Relaxed structures: Cmcm InVO4(010) on I4/mmm Ba2ZnN2(110)

2 cells of InVO4(010) on 2 of Ba2ZnN2(110), with [100] along [1-10]; the film is strained by +1.9% and −2.5% in the plane and +0.8% along its normal. The learned potential PET-MAD placed the film on the substrate, for up to three pairs of terminations. DFT then relaxed up to 6 Å on each side of the interface, with the rest of the substrate held and the rest of the film rigid, and the same atoms of each slab alone.

The interface (32 Ba, 20 In, 32 N, 80 O, 20 V and 16 Zn atoms), relaxed in r2SCAN+rVV10:
200
Lattice="5.863 0 0 0 12.9142 0 0 0 57.6" pbc="T T F"
Ba 0 2.092 6.844
Ba 2.933 4.366 6.844
Ba 2.932 8.55 6.844
Ba 0.001 10.823 6.844
Zn 5.853 6.453 6.871
Zn 2.921 12.91 6.871
N 2.927 1.811 6.984
N 5.839 4.637 6.987
N 5.858 8.268 6.984
N 2.908 11.095 6.987
Zn 5.858 0 9.668
N 5.857 1.819 9.661
N 2.921 4.638 9.662
Zn 2.926 6.457 9.668
N 2.925 8.277 9.661
N 5.852 11.095 9.662
Ba 2.93 2.002 9.756
Ba 5.86 4.459 9.758
Ba 5.862 8.46 9.756
Ba 2.929 10.916 9.758
Zn 2.931 0 12.675
N 2.931 1.824 12.675
Ba 0 2.006 12.675
Ba 2.931 4.451 12.675
N 0 4.633 12.675
Zn 0 6.457 12.675
N 0 8.281 12.675
Ba 2.931 8.463 12.675
Ba 0 10.908 12.675
N 2.931 11.09 12.675
Zn 0 0 15.606
N 0 1.824 15.606
Ba 2.931 2.006 15.606
Ba 0 4.451 15.606
N 2.931 4.633 15.606
Zn 2.931 6.457 15.606
N 2.931 8.281 15.606
Ba 0 8.463 15.606
Ba 2.931 10.908 15.606
N 0 11.09 15.606
Zn 2.931 0 18.538
N 2.931 1.824 18.538
Ba 0 2.006 18.538
Ba 2.931 4.451 18.538
N 0 4.633 18.538
Zn 0 6.457 18.538
N 0 8.281 18.538
Ba 2.931 8.463 18.538
Ba 0 10.908 18.538
N 2.931 11.09 18.538
Zn 0 0 21.469
N 0 1.824 21.469
Ba 2.931 2.006 21.469
Ba 0 4.451 21.469
N 2.931 4.633 21.469
Zn 2.931 6.457 21.469
N 2.931 8.281 21.469
Ba 0 8.463 21.469
Ba 2.931 10.908 21.469
N 0 11.09 21.469
N 5.819 4.691 24.221
N 2.914 1.816 24.343
Zn 5.824 6.482 24.348
Zn 2.953 0.008 24.389
Ba 5.834 2.091 24.436
N 5.82 8.295 24.37
Ba 2.921 8.505 24.413
Ba 0.034 10.929 24.443
N 3.004 11.118 24.363
Ba 2.887 4.451 24.471
N 0.05 1.685 27.008
N 2.747 8.137 27.033
N 0.166 10.991 27.129
N 2.913 4.541 27.169
Ba 2.825 1.916 27.341
Zn 2.85 6.345 27.266
Ba 0.008 8.352 27.27
Zn 0.035 12.801 27.256
Ba 3.076 10.714 27.676
Ba 5.584 4.172 28.047
O 3.857 12.866 29.024
O 4.807 6.57 29.23
O 4.536 9.157 29.605
O 4.241 2.522 29.663
V 4.31 0.977 30.283
V 4.504 7.719 30.382
O 0.035 0.695 30.965
In 1.631 2.82 30.955
O 2.856 7.618 31.187
O 2.984 0.944 31.446
O 0.128 7.697 31.419
O 5.834 4.647 31.667
In 1.547 9.229 31.729
O 2.925 10.847 31.667
O 2.978 4.584 31.768
In 1.498 6.035 31.779
O 0.111 10.806 31.755
In 1.489 12.485 31.868
V 4.443 4.574 32.744
V 4.441 10.859 32.682
O 1.484 2.405 33.515
O 4.476 3.21 33.706
O 4.441 5.936 33.72
O 4.405 9.524 33.658
O 4.439 12.184 33.66
O 1.515 6.381 33.835
O 1.525 9.134 33.802
O 1.483 12.652 33.923
V 1.5 1.255 34.661
V 1.505 7.762 34.743
O 0.003 1.316 35.643
O 3.003 1.315 35.643
O 0.003 7.773 35.643
O 3.003 7.772 35.643
In 4.434 2.93 35.823
In 4.435 6.16 35.827
In 4.434 9.387 35.823
In 4.435 12.617 35.827
O 0.003 4.545 36.007
O 3.003 4.544 36.007
O 0.003 11.002 36.007
O 3.003 11.002 36.007
V 1.503 4.544 36.968
V 1.503 11.001 36.968
O 4.436 2.632 37.941
O 4.434 6.453 37.945
O 4.436 9.089 37.941
O 4.434 12.91 37.945
O 1.503 3.226 37.963
O 1.504 5.859 37.967
O 1.503 9.683 37.963
O 1.504 12.316 37.967
V 4.435 1.315 38.938
V 4.435 7.772 38.938
O 0.072 1.315 39.9
O 2.935 1.316 39.9
O 0.072 7.772 39.9
O 2.935 7.773 39.9
In 1.503 2.93 40.08
In 1.504 6.16 40.084
In 1.503 9.387 40.08
In 1.504 12.617 40.084
O 0.072 4.544 40.263
O 2.934 4.545 40.264
O 0.072 11.002 40.263
O 2.934 11.002 40.264
V 4.435 4.544 41.225
V 4.435 11.001 41.225
O 1.504 2.632 42.197
O 4.435 3.226 42.219
O 4.436 5.859 42.223
O 1.502 6.453 42.202
O 1.504 9.089 42.197
O 4.435 9.683 42.219
O 4.436 12.316 42.223
O 1.502 12.91 42.202
V 1.503 1.315 43.194
V 1.503 7.772 43.194
O 0.003 1.316 44.156
O 3.003 1.315 44.156
O 0.003 7.773 44.156
O 3.003 7.772 44.156
In 4.434 2.93 44.336
In 4.435 6.16 44.34
In 4.434 9.387 44.336
In 4.435 12.617 44.34
O 0.003 4.545 44.52
O 3.003 4.544 44.52
O 0.003 11.002 44.52
O 3.003 11.002 44.52
V 1.504 4.545 45.448
V 1.504 11.003 45.448
O 1.504 3.168 46.363
O 1.504 5.923 46.363
O 1.504 9.625 46.363
O 1.504 12.38 46.363
O 4.432 2.642 46.505
O 4.433 6.45 46.506
O 4.432 9.099 46.505
O 4.433 12.907 46.506
V 4.431 1.317 47.498
V 4.431 7.774 47.498
O 0.117 1.318 48.434
O 2.88 1.316 48.433
O 0.117 7.775 48.434
O 2.88 7.773 48.433
In 1.499 2.967 48.476
In 1.497 6.127 48.476
In 1.499 9.424 48.476
In 1.497 12.584 48.476
O 0.153 4.546 48.786
O 2.842 4.548 48.795
O 0.153 11.003 48.786
O 2.842 11.005 48.795
V 4.432 4.539 49.795
V 4.432 10.996 49.795
O 4.432 3.198 50.681
O 4.435 5.858 50.715
O 4.432 9.655 50.681
O 4.435 12.315 50.715

The strained slab of Cmcm InVO4(010) alone (20 In, 80 O and 20 V atoms), relaxed in r2SCAN+rVV10:
120
Lattice="5.863 0 0 0 12.9142 0 0 0 34.56" pbc="T T F"
O 4.397 2.474 6.702
O 4.403 6.258 6.741
O 4.404 8.933 6.703
O 4.399 12.714 6.742
V 4.405 1.151 7.61
V 4.406 7.609 7.611
O 0.132 1.162 8.612
O 2.825 1.161 8.627
O 0.13 7.618 8.617
O 2.824 7.619 8.623
In 1.478 2.74 8.893
O 0.092 4.388 8.942
O 2.861 4.389 8.942
In 1.477 6.038 8.889
In 1.476 9.197 8.893
O 0.091 10.846 8.941
O 2.86 10.845 8.942
In 1.477 12.495 8.889
V 4.408 4.39 9.871
V 4.407 10.847 9.871
O 4.408 3.065 10.866
O 4.408 5.714 10.868
O 4.408 9.523 10.866
O 4.408 12.171 10.868
O 1.475 2.54 11.007
O 1.475 6.238 11.005
O 1.476 8.997 11.008
O 1.474 12.695 11.004
V 1.476 1.16 11.917
V 1.476 7.617 11.917
O 2.976 1.159 12.847
O 5.839 1.16 12.847
O 2.976 7.616 12.847
O 5.839 7.617 12.847
In 4.407 2.774 13.027
In 4.408 6.003 13.031
In 4.407 9.231 13.027
In 4.408 12.46 13.031
O 2.976 4.388 13.211
O 5.839 4.388 13.212
O 2.976 10.845 13.211
O 5.839 10.845 13.212
V 1.476 4.388 14.172
V 1.476 10.845 14.172
O 4.409 2.476 15.145
O 4.406 6.296 15.149
O 4.409 8.933 15.145
O 4.406 12.753 15.149
O 1.476 3.07 15.167
O 1.477 5.703 15.171
O 1.476 9.527 15.167
O 1.477 12.16 15.171
V 4.407 1.159 16.142
V 4.407 7.616 16.142
O 0.044 1.159 17.104
O 2.908 1.16 17.104
O 0.044 7.616 17.104
O 2.908 7.617 17.104
In 1.475 2.774 17.284
In 1.476 6.003 17.288
In 1.475 9.231 17.284
In 1.476 12.46 17.288
O 0.045 4.388 17.467
O 2.907 4.388 17.468
O 0.045 10.845 17.467
O 2.907 10.845 17.468
V 4.408 4.388 18.429
V 4.408 10.845 18.429
O 1.477 2.476 19.401
O 4.407 3.07 19.423
O 4.408 5.703 19.427
O 1.475 6.296 19.406
O 1.477 8.933 19.401
O 4.407 9.527 19.423
O 4.408 12.16 19.427
O 1.475 12.753 19.406
V 1.476 1.159 20.398
V 1.476 7.616 20.398
O 2.976 1.159 21.36
O 5.839 1.16 21.36
O 2.976 7.616 21.36
O 5.839 7.617 21.36
In 4.407 2.774 21.54
In 4.408 6.003 21.544
In 4.407 9.231 21.54
In 4.408 12.46 21.544
O 2.976 4.388 21.724
O 5.839 4.388 21.724
O 2.976 10.845 21.724
O 5.839 10.845 21.724
V 1.476 4.389 22.652
V 1.476 10.846 22.652
O 1.477 3.012 23.567
O 1.476 5.767 23.567
O 1.477 9.469 23.567
O 1.476 12.224 23.567
O 4.405 2.485 23.709
O 4.406 6.294 23.71
O 4.405 8.942 23.709
O 4.406 12.751 23.71
V 4.403 1.161 24.702
V 4.403 7.618 24.702
O 0.09 1.161 25.639
O 2.852 1.16 25.637
O 0.09 7.618 25.639
O 2.852 7.617 25.637
In 1.472 2.81 25.68
In 1.469 5.971 25.68
In 1.472 9.267 25.68
In 1.469 12.428 25.68
O 0.125 4.39 25.99
O 2.815 4.391 25.999
O 0.125 10.847 25.99
O 2.815 10.848 25.999
V 4.404 4.383 26.999
V 4.404 10.84 26.999
O 4.405 3.041 27.885
O 4.408 5.702 27.919
O 4.405 9.498 27.885
O 4.408 12.159 27.919
